Relaxed structures from a DFT study of O at the coincidence interface of Rh(111) with bcc Ta(110)

They can include metastable forms and reference structures, such as a clean host or a free molecule. Learned potentials proposed many of the starting structures, and made any amorphous part.

A periodic cell (ORh84Ta40), relaxed in r2SCAN with the first 22 atoms held:
125
Lattice="-4.0309 6.9817 0 -6.7181 -6.9817 0 -1.6862 0.5122 24.852" pbc="T T T"
Ta -6.962 -2.056 20.617
Ta -7.423 0.761 20.642
Ta -2.049 0.761 20.642
Ta -5.618 4.926 20.617
Ta -9.33 -3.496 20.652
Ta -9.821 -0.754 20.651
Ta -4.446 -0.754 20.651
Ta -10.343 2.073 20.652
Ta -4.969 2.073 20.652
Ta -7.986 3.486 20.652
Rh -5.959 -2.443 22.842
Rh -4.616 4.539 22.842
Rh -7.479 -4.71 22.873
Rh -8.701 -2.368 22.888
Rh -7.414 -0.171 22.936
Rh -8.74 2.199 22.877
Rh -3.366 2.199 22.877
Rh -6.136 2.272 22.873
Rh -7.358 4.614 22.888
Rh -6.07 6.811 22.936
Rh -10.134 -0.016 22.974
Rh -4.759 -0.016 22.974
Rh -7.077 -6.042 0.287
Rh -8.391 -3.714 0.289
Rh -5.714 -3.688 0.265
Rh -9.752 -1.385 0.292
Rh -7.097 -1.353 0.304
Rh -4.377 -1.384 0.294
Rh -1.722 -1.353 0.304
Rh -5.733 0.94 0.289
Rh -8.435 0.989 0.306
Rh -3.061 0.989 0.307
Rh -7.046 3.267 0.289
Rh -4.37 3.294 0.264
Rh -7.073 -4.466 2.469
Rh -8.423 -2.144 2.473
Rh -5.738 -2.14 2.473
Rh -3.048 -2.143 2.474
Rh -9.772 0.187 2.469
Rh -7.085 0.193 2.474
Rh -4.397 0.187 2.474
Rh -1.711 0.193 2.473
Rh -8.42 2.525 2.472
Rh -5.729 2.516 2.47
Rh -3.046 2.525 2.471
Rh -4.395 4.842 2.474
Rh -5.743 -5.237 4.654
Rh -7.088 -2.912 4.66
Rh -4.398 -2.912 4.662
Rh -8.432 -0.583 4.651
Rh -5.744 -0.582 4.659
Rh -3.053 -0.582 4.657
Rh -7.084 1.745 4.66
Rh -4.398 1.746 4.657
Rh -1.71 1.746 4.658
Rh -5.742 4.07 4.662
Rh -3.055 4.069 4.665
Rh -4.398 6.399 4.654
Rh -7.095 -6.007 6.844
Rh -8.444 -3.681 6.85
Rh -5.755 -3.693 6.84
Rh -9.779 -1.35 6.841
Rh -7.091 -1.352 6.838
Rh -4.4 -1.35 6.837
Rh -8.438 0.975 6.843
Rh -5.747 0.977 6.849
Rh -3.06 0.973 6.849
Rh -7.097 3.299 6.847
Rh -5.743 5.625 6.843
Rh -4.408 3.289 6.85
Rh -7.126 -4.438 9.032
Rh -8.446 -2.096 9.022
Rh -5.754 -2.142 8.979
Rh -3.056 -2.1 9.015
Rh -9.801 0.22 9.029
Rh -7.088 0.197 9.022
Rh -4.418 0.215 9.043
Rh -1.708 0.186 9.024
Rh -8.462 2.522 9.042
Rh -5.777 2.546 9.035
Rh -4.395 4.824 9.019
Rh -3.081 2.521 9.061
Rh -4.395 -2.879 11.14
Rh -5.743 -0.635 11.185
Rh -4.386 6.343 11.19
Rh -7.134 -2.857 11.265
Rh -8.457 -0.465 11.265
Rh -3.059 -0.491 11.316
Rh -7.153 1.728 11.276
Rh -1.77 1.709 11.285
Rh -5.773 4.119 11.308
Rh -2.996 4.059 11.29
Rh -9.878 1.797 11.393
Rh -4.501 1.776 11.351
Ta -5.64 -2.657 13.427
Ta -7.829 -4.189 13.541
Ta -2.998 -1.577 13.534
Ta -8.386 -1.423 13.546
Ta -11.335 0.071 13.527
Ta -6.128 2.656 13.493
Ta -4.049 4.272 13.549
Ta -5.95 0.026 13.555
Ta -3.417 1.315 13.575
Ta -8.781 1.439 13.588
O -7.935 3.427 13.921
Ta -9.301 -3.485 15.928
Ta -6.899 -2.096 15.931
Ta -9.837 -0.67 15.911
Ta -4.458 -0.713 15.935
Ta -2.02 0.678 15.93
Ta -5.5 4.867 15.949
Ta -6.353 -4.878 15.958
Ta -7.381 0.681 15.966
Ta -4.938 2.066 15.974
Ta -7.948 3.483 15.967
Ta -7.811 -4.183 18.289
Ta -5.438 -2.782 18.293
Ta -8.38 -1.385 18.276
Ta -2.996 -1.413 18.279
Ta -11.309 -0.002 18.285
Ta -5.931 -0.007 18.311
Ta -8.894 1.417 18.29
Ta -3.502 1.394 18.289
Ta -6.444 2.777 18.317
Ta -4.069 4.187 18.275

A periodic cell (ORh84Ta40), relaxed in r2SCAN with the first 22 atoms held:
125
Lattice="-4.0309 6.9817 0 -6.7181 -6.9817 0 -1.6862 0.5122 24.852" pbc="T T T"
Ta -6.962 -2.056 20.617
Ta -7.423 0.761 20.642
Ta -2.049 0.761 20.642
Ta -5.618 4.926 20.617
Ta -9.33 -3.496 20.652
Ta -9.821 -0.754 20.651
Ta -4.446 -0.754 20.651
Ta -10.343 2.073 20.652
Ta -4.969 2.073 20.652
Ta -7.986 3.486 20.652
Rh -5.959 -2.443 22.842
Rh -4.616 4.539 22.842
Rh -7.479 -4.71 22.873
Rh -8.701 -2.368 22.888
Rh -7.414 -0.171 22.936
Rh -8.74 2.199 22.877
Rh -3.366 2.199 22.877
Rh -6.136 2.272 22.873
Rh -7.358 4.614 22.888
Rh -6.07 6.811 22.936
Rh -10.134 -0.016 22.974
Rh -4.759 -0.016 22.974
Rh -7.049 -6.055 0.287
Rh -8.363 -3.727 0.286
Rh -5.688 -3.7 0.262
Rh -9.728 -1.398 0.291
Rh -7.071 -1.365 0.306
Rh -4.353 -1.398 0.29
Rh -1.697 -1.366 0.306
Rh -5.706 0.927 0.286
Rh -8.407 0.976 0.31
Rh -3.033 0.975 0.31
Rh -7.019 3.255 0.288
Rh -4.344 3.281 0.26
Rh -7.027 -4.49 2.466
Rh -8.378 -2.166 2.471
Rh -5.694 -2.163 2.474
Rh -3.006 -2.165 2.474
Rh -9.726 0.163 2.473
Rh -7.039 0.17 2.476
Rh -4.352 0.163 2.474
Rh -1.666 0.169 2.474
Rh -8.375 2.503 2.471
Rh -5.683 2.492 2.467
Rh -3.002 2.501 2.468
Rh -4.35 4.819 2.469
Rh -5.68 -5.269 4.653
Rh -7.026 -2.946 4.658
Rh -4.335 -2.943 4.662
Rh -8.366 -0.619 4.659
Rh -5.679 -0.615 4.659
Rh -2.992 -0.616 4.663
Rh -7.022 1.715 4.657
Rh -4.335 1.715 4.657
Rh -1.65 1.713 4.655
Rh -5.679 4.04 4.657
Rh -2.995 4.035 4.65
Rh -4.337 6.364 4.659
Rh -7.014 -6.047 6.838
Rh -8.365 -3.725 6.845
Rh -5.671 -3.732 6.84
Rh -9.698 -1.397 6.841
Rh -7.006 -1.403 6.844
Rh -8.348 0.929 6.835
Rh -5.666 0.935 6.844
Rh -2.981 0.933 6.85
Rh -7.02 3.263 6.848
Rh -4.327 3.253 6.842
Rh -5.671 5.585 6.844
Rh -4.326 -1.393 6.853
Rh -7.035 -4.485 9.016
Rh -8.353 -2.168 9.027
Rh -5.646 -2.207 9.018
Rh -2.977 -2.154 9.049
Rh -9.693 0.136 9.002
Rh -6.965 0.128 9.011
Rh -1.601 0.132 9.018
Rh -4.318 0.167 9.044
Rh -8.344 2.481 9.023
Rh -5.679 2.507 9.018
Rh -4.311 4.787 9.009
Rh -2.995 2.476 9.059
Rh -9.714 1.673 11.12
Rh -5.582 -0.724 11.242
Rh -8.304 -0.567 11.203
Rh -2.937 -0.533 11.243
Rh -9.607 -2.986 11.331
Rh -6.993 -2.951 11.294
Rh -10.97 -0.702 11.299
Rh -7.011 1.647 11.263
Rh -4.407 1.731 11.312
Rh -1.626 1.672 11.283
Rh -5.664 4.063 11.287
Rh -4.25 -3.017 11.389
Ta -8.663 1.327 13.433
Ta -8.174 -3.989 13.506
Ta -3.034 -1.441 13.536
Ta -5.973 0.052 13.541
Ta -11.37 0.203 13.54
Ta -6.455 2.842 13.541
Ta -4.17 4.293 13.541
Ta -5.532 -2.807 13.559
Ta -8.436 -1.352 13.564
Ta -3.538 1.34 13.577
O -6.396 -4.825 13.92
Ta -9.883 -0.652 15.945
Ta -4.502 -0.694 15.917
Ta -7.434 0.727 15.932
Ta -5.025 2.116 15.947
Ta -7.972 3.518 15.939
Ta -5.585 4.929 15.919
Ta -6.376 -4.845 15.973
Ta -9.393 -3.431 15.96
Ta -6.947 -2.052 15.953
Ta -2.111 0.74 15.964
Ta -7.855 -4.165 18.316
Ta -5.444 -2.788 18.269
Ta -8.396 -1.371 18.296
Ta -3.019 -1.377 18.273
Ta -11.334 0.036 18.294
Ta -5.953 0.004 18.291
Ta -8.899 1.414 18.308
Ta -3.552 1.425 18.295
Ta -6.489 2.792 18.288
Ta -4.117 4.218 18.269

A periodic cell (ORh84Ta40), relaxed in r2SCAN with the first 22 atoms held:
125
Lattice="-4.0309 6.9817 0 -6.7181 -6.9817 0 -1.6862 0.5122 24.852" pbc="T T T"
Ta -6.962 -2.056 20.617
Ta -7.423 0.761 20.642
Ta -2.049 0.761 20.642
Ta -5.618 4.926 20.617
Ta -9.33 -3.496 20.652
Ta -9.821 -0.754 20.651
Ta -4.446 -0.754 20.651
Ta -10.343 2.073 20.652
Ta -4.969 2.073 20.652
Ta -7.986 3.486 20.652
Rh -5.959 -2.443 22.842
Rh -4.616 4.539 22.842
Rh -7.479 -4.71 22.873
Rh -8.701 -2.368 22.888
Rh -7.414 -0.171 22.936
Rh -8.74 2.199 22.877
Rh -3.366 2.199 22.877
Rh -6.136 2.272 22.873
Rh -7.358 4.614 22.888
Rh -6.07 6.811 22.936
Rh -10.134 -0.016 22.974
Rh -4.759 -0.016 22.974
Rh -7.07 -6.045 0.286
Rh -8.383 -3.716 0.286
Rh -5.707 -3.69 0.261
Rh -9.746 -1.387 0.292
Rh -7.09 -1.355 0.305
Rh -4.371 -1.386 0.293
Rh -1.715 -1.355 0.306
Rh -5.725 0.937 0.288
Rh -8.428 0.986 0.305
Rh -3.053 0.987 0.309
Rh -7.039 3.265 0.289
Rh -4.363 3.291 0.264
Rh -7.062 -4.471 2.463
Rh -8.413 -2.148 2.474
Rh -5.726 -2.146 2.471
Rh -3.037 -2.147 2.476
Rh -9.76 0.18 2.471
Rh -7.075 0.186 2.471
Rh -4.384 0.182 2.474
Rh -1.698 0.187 2.477
Rh -8.409 2.522 2.467
Rh -5.717 2.511 2.469
Rh -3.033 2.521 2.473
Rh -4.382 4.837 2.475
Rh -5.727 -5.244 4.646
Rh -7.071 1.737 4.65
Rh -7.072 -2.921 4.661
Rh -4.384 -2.923 4.663
Rh -8.415 -0.59 4.659
Rh -5.728 -0.591 4.653
Rh -3.037 -0.59 4.659
Rh -4.381 1.74 4.656
Rh -1.69 1.741 4.656
Rh -5.726 4.061 4.663
Rh -3.037 4.062 4.664
Rh -4.381 6.393 4.664
Rh -5.737 -3.702 6.841
Rh -7.068 -1.37 6.84
Rh -4.379 -1.363 6.836
Rh -8.421 0.964 6.84
Rh -5.73 0.968 6.827
Rh -3.035 0.966 6.842
Rh -7.08 3.291 6.845
Rh -4.384 3.282 6.849
Rh -5.719 5.613 6.843
Rh -7.074 -6.015 6.851
Rh -8.425 -3.689 6.859
Rh -9.755 -1.362 6.854
Rh -7.102 -4.443 9.04
Rh -5.712 -2.173 9.005
Rh -3.041 -2.132 9.014
Rh -7.072 0.187 8.982
Rh -4.402 0.221 8.994
Rh -1.673 0.178 9.018
Rh -8.443 2.509 9.045
Rh -5.759 2.525 9.022
Rh -4.362 4.815 9.02
Rh -8.404 -2.113 9.051
Rh -9.774 0.202 9.054
Rh -3.052 2.509 9.063
Rh -5.704 -0.623 11.099
Rh -3.047 -0.532 11.149
Rh -4.372 6.318 11.242
Rh -9.67 -2.94 11.29
Rh -7.063 -2.861 11.349
Rh -4.32 -2.936 11.312
Rh -8.395 -0.491 11.271
Rh -7.113 1.724 11.264
Rh -1.757 1.68 11.34
Rh -9.868 1.771 11.326
Rh -5.719 4.084 11.283
Rh -4.467 1.77 11.361
Ta -2.689 -1.524 13.44
Ta -6.243 0.154 13.42
Ta -7.807 -4.153 13.546
Ta -5.42 -2.629 13.532
Ta -4.062 4.165 13.54
Ta -8.427 -1.449 13.563
Ta -11.272 0.108 13.567
Ta -3.477 1.268 13.568
Ta -8.884 1.457 13.578
Ta -6.456 2.804 13.553
O -4.465 -0.668 13.903
Ta -6.34 -4.851 15.947
Ta -9.31 -3.494 15.922
Ta -6.925 -2.075 15.945
Ta -9.845 -0.683 15.946
Ta -7.438 0.726 15.939
Ta -7.956 3.509 15.941
Ta -5.516 4.879 15.937
Ta -4.467 -0.686 15.953
Ta -2.003 0.7 15.957
Ta -4.998 2.102 15.963
Ta -7.816 -4.185 18.284
Ta -5.426 -2.765 18.268
Ta -8.379 -1.375 18.286
Ta -2.985 -1.401 18.302
Ta -11.313 -0.004 18.303
Ta -5.958 0.018 18.317
Ta -8.908 1.422 18.287
Ta -3.524 1.392 18.288
Ta -6.473 2.796 18.298
Ta -4.074 4.189 18.267

A periodic cell (ORh84Ta40), relaxed in r2SCAN with the first 22 atoms held:
125
Lattice="-4.0309 6.9817 0 -6.7181 -6.9817 0 -1.6862 0.5122 24.852" pbc="T T T"
Ta -6.962 -2.056 20.617
Ta -7.423 0.761 20.642
Ta -2.049 0.761 20.642
Ta -5.618 4.926 20.617
Ta -9.33 -3.496 20.652
Ta -9.821 -0.754 20.651
Ta -4.446 -0.754 20.651
Ta -10.343 2.073 20.652
Ta -4.969 2.073 20.652
Ta -7.986 3.486 20.652
Rh -5.959 -2.443 22.842
Rh -4.616 4.539 22.842
Rh -7.479 -4.71 22.873
Rh -8.701 -2.368 22.888
Rh -7.414 -0.171 22.936
Rh -8.74 2.199 22.877
Rh -3.366 2.199 22.877
Rh -6.136 2.272 22.873
Rh -7.358 4.614 22.888
Rh -6.07 6.811 22.936
Rh -10.134 -0.016 22.974
Rh -4.759 -0.016 22.974
Rh -7.1 -6.046 0.287
Rh -8.413 -3.719 0.284
Rh -5.736 -3.692 0.264
Rh -9.772 -1.387 0.291
Rh -7.116 -1.358 0.304
Rh -4.398 -1.388 0.293
Rh -1.743 -1.358 0.303
Rh -5.756 0.936 0.289
Rh -8.458 0.985 0.309
Rh -3.084 0.984 0.307
Rh -7.069 3.264 0.29
Rh -4.393 3.289 0.263
Rh -7.11 -4.474 2.464
Rh -8.46 -2.15 2.469
Rh -5.773 -2.146 2.474
Rh -3.085 -2.149 2.476
Rh -9.809 0.178 2.471
Rh -7.121 0.184 2.476
Rh -4.433 0.179 2.475
Rh -1.748 0.183 2.472
Rh -8.457 2.519 2.472
Rh -5.766 2.508 2.469
Rh -3.084 2.518 2.468
Rh -4.432 4.833 2.471
Rh -5.796 -5.247 4.649
Rh -7.14 -2.924 4.653
Rh -4.449 -2.922 4.664
Rh -8.481 -0.595 4.655
Rh -5.791 -0.593 4.661
Rh -3.103 -0.593 4.665
Rh -7.134 1.737 4.659
Rh -4.447 1.738 4.655
Rh -1.762 1.735 4.652
Rh -5.791 4.06 4.66
Rh -3.106 4.058 4.656
Rh -4.451 6.387 4.657
Rh -7.168 -6.022 6.835
Rh -8.512 -3.694 6.84
Rh -5.815 -3.701 6.839
Rh -9.843 -1.37 6.84
Rh -7.151 -1.373 6.835
Rh -8.509 0.96 6.83
Rh -5.814 0.962 6.84
Rh -7.159 3.293 6.848
Rh -4.46 -1.364 6.851
Rh -3.128 0.957 6.85
Rh -4.471 3.277 6.854
Rh -5.807 5.609 6.855
Rh -7.205 -4.447 9.004
Rh -5.801 -2.168 9.011
Rh -8.508 -2.137 9.014
Rh -9.907 0.198 9.007
Rh -7.187 0.185 8.989
Rh -4.512 0.202 9.034
Rh -1.807 0.169 9.039
Rh -8.544 2.513 9.025
Rh -5.842 2.528 9.027
Rh -4.462 4.802 9.031
Rh -3.127 -2.126 9.055
Rh -3.156 2.504 9.067
Rh -5.905 -0.644 11.158
Rh -8.581 -0.529 11.175
Rh -7.24 1.721 11.175
Rh -4.524 6.311 11.222
Rh -4.42 -2.958 11.29
Rh -7.17 -2.867 11.288
Rh -3.225 -0.514 11.311
Rh -1.843 1.676 11.294
Rh -9.991 1.755 11.261
Rh -3.044 4.032 11.332
Rh -4.59 1.756 11.373
Rh -5.828 4.081 11.363
Ta -7.755 -4.093 13.515
Ta -8.203 -1.292 13.506
Ta -5.449 -0.044 13.486
Ta -8.981 1.567 13.489
Ta -6.373 2.677 13.515
Ta -5.378 -2.718 13.562
Ta -2.81 -1.474 13.565
Ta -11.248 0.105 13.552
Ta -3.296 1.476 13.577
Ta -4.045 4.274 13.561
O -7.262 0.634 13.927
Ta -6.291 -4.841 15.949
Ta -9.247 -3.429 15.918
Ta -6.805 -2.074 15.949
Ta -9.792 -0.654 15.925
Ta -1.963 0.73 15.947
Ta -7.894 3.502 15.935
Ta -5.461 4.893 15.946
Ta -4.342 -0.705 15.968
Ta -7.335 0.728 15.977
Ta -4.882 2.105 15.962
Ta -7.79 -4.165 18.282
Ta -5.387 -2.779 18.283
Ta -8.341 -1.358 18.273
Ta -2.949 -1.392 18.287
Ta -11.28 0.028 18.299
Ta -5.888 0.002 18.325
Ta -8.88 1.428 18.31
Ta -3.484 1.408 18.298
Ta -6.435 2.784 18.289
Ta -4.046 4.209 18.264

A periodic cell (ORh83Ta40), relaxed in r2SCAN with the first 22 atoms held:
124
Lattice="-4.0309 6.9817 0 -6.7181 -6.9817 0 -1.6862 0.5122 24.852" pbc="T T T"
Ta -6.962 -2.056 20.617
Ta -7.423 0.761 20.642
Ta -2.049 0.761 20.642
Ta -5.618 4.926 20.617
Ta -9.33 -3.496 20.652
Ta -9.821 -0.754 20.651
Ta -4.446 -0.754 20.651
Ta -10.343 2.073 20.652
Ta -4.969 2.073 20.652
Ta -7.986 3.486 20.652
Rh -5.959 -2.443 22.842
Rh -4.616 4.539 22.842
Rh -7.479 -4.71 22.873
Rh -8.701 -2.368 22.888
Rh -7.414 -0.171 22.936
Rh -8.74 2.199 22.877
Rh -3.366 2.199 22.877
Rh -6.136 2.272 22.873
Rh -7.358 4.614 22.888
Rh -6.07 6.811 22.936
Rh -10.134 -0.016 22.974
Rh -4.759 -0.016 22.974
Rh -7.054 -6.061 0.297
Rh -8.368 -3.733 0.298
Rh -5.691 -3.707 0.272
Rh -9.732 -1.405 0.299
Rh -7.075 -1.373 0.316
Rh -4.357 -1.404 0.3
Rh -1.701 -1.372 0.315
Rh -5.71 0.92 0.298
Rh -8.411 0.968 0.319
Rh -3.036 0.967 0.324
Rh -7.024 3.247 0.297
Rh -4.35 3.275 0.272
Rh -7.036 -4.501 2.485
Rh -8.387 -2.176 2.491
Rh -5.7 -2.174 2.487
Rh -3.011 -2.176 2.49
Rh -9.734 0.152 2.489
Rh -7.048 0.158 2.489
Rh -4.359 0.153 2.491
Rh -1.672 0.16 2.491
Rh -8.382 2.491 2.486
Rh -5.691 2.481 2.486
Rh -3.007 2.491 2.493
Rh -4.358 4.807 2.488
Rh -5.685 -5.284 4.677
Rh -7.035 -2.958 4.679
Rh -4.346 -2.959 4.682
Rh -8.376 -0.63 4.688
Rh -5.692 -0.633 4.678
Rh -3.003 -0.63 4.681
Rh -7.033 1.698 4.678
Rh -4.352 1.696 4.688
Rh -1.653 1.703 4.692
Rh -5.692 4.023 4.684
Rh -3.004 4.024 4.68
Rh -4.347 6.352 4.677
Rh -7.016 -6.068 6.869
Rh -5.687 -3.75 6.869
Rh -8.384 -3.731 6.882
Rh -9.714 -1.408 6.875
Rh -7.027 -1.418 6.874
Rh -4.337 -1.413 6.872
Rh -8.364 0.909 6.882
Rh -5.684 0.913 6.876
Rh -2.99 0.913 6.866
Rh -7.037 3.237 6.882
Rh -4.348 3.232 6.875
Rh -5.678 5.563 6.871
Rh -7.059 -4.503 9.046
Rh -5.679 -2.217 9.04
Rh -1.598 0.117 9.032
Rh -4.307 4.76 9.043
Rh -8.367 -2.157 9.092
Rh -2.992 -2.18 9.069
Rh -9.685 0.141 9.111
Rh -7.004 0.095 9.062
Rh -4.325 0.142 9.053
Rh -8.403 2.441 9.087
Rh -3.012 2.445 9.073
Rh -5.73 2.465 9.08
Rh -10.928 -0.737 11.245
Rh -7.032 -2.896 11.281
Rh -5.504 -0.76 11.251
Rh -2.909 -0.58 11.254
Rh -7.066 1.564 11.264
Rh -1.692 1.642 11.288
Rh -4.424 1.682 11.334
Rh -9.859 1.756 11.341
Rh -5.665 4.031 11.313
Rh -2.923 3.965 11.323
Rh -4.225 -3.051 11.378
O -7.824 0.093 12.518
Ta -8.496 -1.542 13.344
Ta -7.802 -4.195 13.528
Ta -5.505 -2.696 13.533
Ta -11.386 0.065 13.527
Ta -4.191 4.207 13.548
Ta -3.07 -1.399 13.576
Ta -6.018 0.106 13.571
Ta -8.887 1.43 13.607
Ta -3.465 1.399 13.581
Ta -6.523 2.88 13.566
Ta -9.847 -0.668 15.85
Ta -6.37 -4.842 15.948
Ta -9.338 -3.45 15.883
Ta -6.953 -2.044 15.858
Ta -4.505 -0.653 15.934
Ta -2.053 0.73 15.933
Ta -5.014 2.135 15.939
Ta -8.011 3.547 15.926
Ta -5.569 4.923 15.93
Ta -7.439 0.76 15.964
Ta -4.087 4.217 18.25
Ta -7.832 -4.168 18.267
Ta -5.447 -2.761 18.253
Ta -8.39 -1.37 18.252
Ta -3.012 -1.369 18.278
Ta -11.322 0.018 18.277
Ta -5.952 0.023 18.292
Ta -8.917 1.429 18.284
Ta -3.533 1.428 18.279
Ta -6.482 2.819 18.289

A slab (ORh84Ta40), relaxed in r2SCAN with the first 22 atoms held:
125
Lattice="-4.0309 6.9817 0 -6.7181 -6.9817 0 0 0 35.43" pbc="T T F"
Ta -6.312 -4.909 13.519
Ta -3.955 -3.496 13.519
Ta -6.962 -2.056 13.484
Ta -9.821 -0.754 13.518
Ta -4.446 -0.754 13.518
Ta -7.423 0.761 13.509
Ta -2.049 0.761 13.509
Ta -4.969 2.073 13.519
Ta -2.612 3.486 13.519
Ta -5.618 4.926 13.484
Rh -4.709 -4.783 15.744
Rh -7.479 -4.71 15.74
Rh -5.959 -2.443 15.709
Rh -3.366 2.199 15.744
Rh -6.136 2.272 15.74
Rh -4.616 4.539 15.709
Rh -8.701 -2.368 15.755
Rh -3.327 -2.368 15.755
Rh -7.414 -0.171 15.803
Rh -2.039 -0.171 15.803
Rh -10.134 -0.016 15.841
Rh -4.759 -0.016 15.841
O -4.172 -0.033 5.358
Ta -3.028 -1.329 6.423
Ta -5.912 0.01 6.437
Ta -3.482 1.596 6.414
Ta -7.773 -4.125 6.476
Ta -5.409 -2.864 6.538
Ta -8.377 -1.385 6.478
Ta -0.565 0.071 6.53
Ta -8.861 1.36 6.513
Ta -6.474 2.804 6.505
Ta -4.118 4.322 6.473
Ta -2.601 3.508 8.749
Ta -6.339 -4.885 8.793
Ta -3.926 -3.487 8.783
Ta -6.893 -2.09 8.781
Ta -9.851 -0.693 8.802
Ta -4.477 -0.683 8.783
Ta -7.419 0.702 8.802
Ta -2.067 0.727 8.765
Ta -5.003 2.12 8.768
Ta -5.561 4.91 8.785
Ta -7.823 -4.193 11.137
Ta -5.431 -2.792 11.134
Ta -8.375 -1.391 11.142
Ta -3.006 -1.391 11.141
Ta -3.535 1.407 11.133
Ta -6.473 2.792 11.135
Ta -4.082 4.203 11.122
Ta -5.948 -0.001 11.154
Ta -0.583 0.004 11.155
Ta -8.91 1.4 11.156
Rh -6.078 -5.488 18.036
Rh -7.389 -3.181 17.99
Rh -4.691 -3.207 18.015
Rh -6.055 -0.876 18.019
Rh -8.772 -0.846 18.033
Rh -3.397 -0.846 18.034
Rh -7.409 1.447 18.016
Rh -2.034 1.448 18.016
Rh -4.735 1.493 18.036
Rh -6.045 3.801 17.99
Rh -3.348 3.774 18.015
Rh -4.712 6.106 18.019
Rh -6.056 -3.956 20.204
Rh -7.406 -1.639 20.206
Rh -4.718 -1.64 20.207
Rh -2.031 -1.639 20.207
Rh -8.752 0.693 20.208
Rh -6.065 0.69 20.208
Rh -3.377 0.693 20.208
Rh -0.69 0.69 20.208
Rh -7.397 3.02 20.202
Rh -4.712 3.026 20.204
Rh -2.023 3.02 20.202
Rh -3.374 5.342 20.207
Rh -7.403 -4.738 22.394
Rh -4.714 -4.739 22.398
Rh -8.747 -2.413 22.4
Rh -6.059 -2.413 22.397
Rh -3.372 -2.413 22.4
Rh -10.09 -0.085 22.398
Rh -7.402 -0.085 22.398
Rh -4.716 -0.085 22.398
Rh -2.028 -0.085 22.398
Rh -6.059 2.244 22.394
Rh -3.37 2.243 22.398
Rh -4.716 4.568 22.397
Rh -6.06 -5.515 24.603
Rh -7.404 -3.188 24.604
Rh -4.717 -3.187 24.604
Rh -8.747 -0.861 24.604
Rh -6.061 -0.86 24.604
Rh -3.373 -0.861 24.604
Rh -7.404 1.466 24.602
Rh -4.716 1.467 24.603
Rh -2.03 1.467 24.602
Rh -6.06 3.794 24.604
Rh -3.373 3.795 24.604
Rh -4.717 6.122 24.604
Rh -6.062 -3.965 26.782
Rh -7.406 -1.638 26.783
Rh -4.719 -1.637 26.782
Rh -2.032 -1.638 26.783
Rh -8.75 0.689 26.782
Rh -6.063 0.69 26.782
Rh -3.375 0.689 26.782
Rh -0.688 0.69 26.782
Rh -7.407 3.017 26.783
Rh -4.719 3.017 26.782
Rh -2.032 3.017 26.783
Rh -3.376 5.345 26.782
Rh -7.403 -4.738 28.934
Rh -4.716 -4.738 28.935
Rh -8.746 -2.411 28.935
Rh -6.059 -2.41 28.935
Rh -3.372 -2.411 28.935
Rh -10.09 -0.083 28.935
Rh -7.403 -0.083 28.935
Rh -4.716 -0.083 28.935
Rh -2.029 -0.083 28.935
Rh -6.06 2.243 28.934
Rh -3.372 2.244 28.935
Rh -4.716 4.571 28.935
